Relaxed structures from a DFT study of the gas-phase ligand exchange Mo(CH2CHCH2)Cp(CO)2 + AlCl3 → Mo(CH2CHCH2)Cl(CO)2 + AlCpCl2

They can include metastable forms and fragments. Learned potentials proposed many of the starting structures.

A free molecule (10 C, 10 H, 1 Mo and 2 O atoms, singlet), relaxed in ωB97X-D3(BJ):
23
pbc="F F F"
Mo -0.151 -0.127 -0.32
C -1.09 1.967 -0.136
H -1.519 2.304 -1.084
H -1.719 2.149 0.741
C 0.318 1.99 0.031
H 0.751 2.121 1.027
C 1.145 1.625 -1.062
H 2.223 1.546 -0.892
H 0.863 1.939 -2.071
C -0.026 -0.55 2.021
H -0.303 0.199 2.763
C 1.276 -0.751 1.482
H 2.17 -0.182 1.739
C 1.208 -1.813 0.542
H 2.043 -2.219 -0.027
C -0.145 -2.27 0.494
H -0.52 -3.101 -0.102
C -0.905 -1.487 1.417
H -1.966 -1.6 1.633
C -1.898 -0.178 -1.18
O -2.941 -0.231 -1.673
C 0.418 -0.533 -2.138
O 0.767 -0.8 -3.205

A free molecule (5 C, 1 Cl, 5 H, 1 Mo and 2 O atoms, singlet), relaxed in ωB97X-D3(BJ):
14
pbc="F F F"
Mo -0.846 0.635 -0.087
C 1.237 0.271 -0.928
H 1.541 0.972 -1.712
H 1.997 0.083 -0.163
C 0.316 -0.757 -1.264
H -0.121 -0.813 -2.269
C -0.202 -1.544 -0.201
H 0.461 -1.854 0.612
H -1.012 -2.248 -0.424
C -1.061 -0.148 1.657
O -1.166 -0.591 2.714
C 0.403 1.701 0.914
O 1.14 2.322 1.545
Cl -2.688 1.971 -0.394

The reactants' complex (1 Al, 10 C, 3 Cl, 10 H, 1 Mo and 2 O atoms, singlet), relaxed in ωB97X-D3(BJ):
27
pbc="F F F"
Mo -0.493 0.346 0.094
C -0.921 2.516 -0.573
H -1.171 2.543 -1.637
H -1.563 3.125 0.07
C 0.43 2.325 -0.187
H 0.781 2.7 0.778
C 1.25 1.452 -0.944
H 2.242 1.19 -0.564
H 1.163 1.444 -2.033
C -0.514 0.613 2.466
H -0.68 1.576 2.948
C 0.745 0.069 2.082
H 1.717 0.542 2.222
C 0.523 -1.204 1.486
H 1.288 -1.877 1.1
C -0.882 -1.442 1.481
H -1.368 -2.341 1.105
C -1.52 -0.317 2.092
H -2.591 -0.198 2.255
C -2.296 0.365 -0.743
O -3.329 0.358 -1.234
C -0.027 -0.575 -1.44
O 0.331 -1.242 -2.381
Al 1.501 -2.728 -2.188
Cl 3.155 -1.839 -1.201
Cl 0.394 -4.003 -0.91
Cl 1.834 -3.398 -4.143

An intermediate (1 Al, 10 C, 3 Cl, 10 H, 1 Mo and 2 O atoms, singlet), relaxed in ωB97X-D3(BJ):
27
pbc="F F F"
Mo -0.155 0.518 -0.634
C -1.387 2.045 -1.789
H -1.198 2.041 -2.867
H -2.443 2.088 -1.509
C -0.422 2.651 -0.94
H -0.694 3.125 0.006
C 0.925 2.418 -1.306
H 1.725 2.747 -0.638
H 1.184 2.411 -2.369
C 0.847 -2.211 2.309
H 1.23 -2.33 3.325
C 1.578 -2.325 1.15
H 2.647 -2.53 1.08
C 0.699 -2.123 0.029
H 0.964 -2.297 -1.014
C -0.572 -1.814 0.508
H -1.5 -1.829 -0.067
C -0.524 -1.831 1.982
H -1.371 -2.245 2.546
C -1.067 -0.303 -2.148
O -1.57 -0.813 -3.05
C 1.414 0.104 -1.698
O 2.334 -0.152 -2.344
Al -0.638 0.111 2.409
Cl 1.12 1.061 1.545
Cl -2.179 0.873 1.06
Cl -0.947 0.609 4.424
